Relaxed structures from a DFT study of the aqueous oxidation of the Si-Si bond of SiH(SiH3)2-SiH3 (a cluster model of silicon) by H2O2 with HF; 3 further explicit waters, its parts already together

They can include metastable forms and fragments. Learned potentials proposed many of the starting structures.

The reactants' complex (1 F, 19 H, 5 O and 4 Si atoms, singlet), relaxed in B3LYP-D4 in a continuum of water:
29
pbc="F F F"
Si -1.035 0.659 -2.554
Si -1.254 -1.263 -1.226
Si 0.694 -2.564 -1.368
Si -3.079 -2.527 -1.988
O -0.852 1.67 2.059
O -0.605 2.105 0.707
F 0.868 3.332 3.32
O 1.81 0.833 0.505
O 0.602 -0.735 2.353
O 2.843 2.725 2.089
H -2.21 1.555 -2.391
H -0.952 0.254 -3.983
H 0.196 1.419 -2.214
H -1.49 -0.878 0.191
H 1.908 -1.751 -1.095
H 0.813 -3.135 -2.736
H 0.651 -3.686 -0.393
H -3.242 -3.766 -1.181
H -4.341 -1.745 -1.905
H -2.861 -2.918 -3.406
H -0.322 2.31 2.593
H 0.257 1.661 0.492
H 1.732 3.077 2.817
H 1.522 0.075 1.073
H 2.195 0.452 -0.298
H -0.041 0.009 2.338
H 0.094 -1.51 2.068
H 2.57 1.995 1.468
H 3.528 2.347 2.664

The products' complex (1 F, 19 H, 5 O and 4 Si atoms, singlet), relaxed in B3LYP-D4 in a continuum of water:
29
pbc="F F F"
Si -1.915 -1.871 1.557
Si -0.194 -2.306 0.012
Si 1.856 -2.691 1.095
Si -0.834 -0.479 -2.408
O -0.023 -1.03 -1.065
O -1.491 1.784 0.611
F 2.043 2.676 -1.621
O -0.613 3.354 -1.463
O 2.068 0.681 -0.297
O 0.802 1.278 1.968
H -1.498 -0.84 2.541
H -3.151 -1.412 0.87
H -2.215 -3.132 2.289
H -0.561 -3.514 -0.781
H 2.973 -2.771 0.117
H 1.752 -3.986 1.82
H 2.149 -1.619 2.08
H -0.923 -1.574 -3.404
H -0.053 0.651 -2.95
H -2.197 -0.041 -2.031
H 1.413 0.064 -0.686
H -2.175 2.272 1.093
H 0.349 3.178 -1.553
H -0.678 4.301 -1.265
H -1.213 2.384 -0.126
H 2.066 1.804 -1.049
H 1.67 0.91 0.594
H -0.085 1.454 1.556
H 0.681 0.475 2.497

An intermediate (1 F, 19 H, 5 O and 4 Si atoms, singlet), relaxed in B3LYP-D4 in a continuum of water:
29
pbc="F F F"
Si -0.357 3.021 1.003
Si -0.93 2.069 -1.065
Si 0.929 2.266 -2.479
Si -1.814 -0.098 -0.72
O 0.11 -0.688 -1.253
O 0.195 -2.125 -1.487
F 1.307 -0.404 2.68
O 0.115 -3.576 0.615
O -0.466 -2.343 2.676
O 2.013 -0.33 0.427
H -1.411 2.772 2.025
H -0.168 4.495 0.9
H 0.913 2.436 1.508
H -2.018 2.922 -1.633
H 2.152 1.728 -1.825
H 1.198 3.692 -2.819
H 0.729 1.536 -3.76
H -2.211 -0.977 -1.864
H -1.572 -0.8 0.57
H -3.226 0.419 -0.384
H 1.623 -0.345 1.647
H -1.345 -1.946 2.563
H -0.567 -2.301 -2.073
H 1.011 -3.94 0.727
H 0.129 -2.955 -0.209
H 0.164 -1.579 2.742
H -0.142 -3.023 1.507
H 1.236 -0.46 -0.235
H 2.405 0.532 0.216
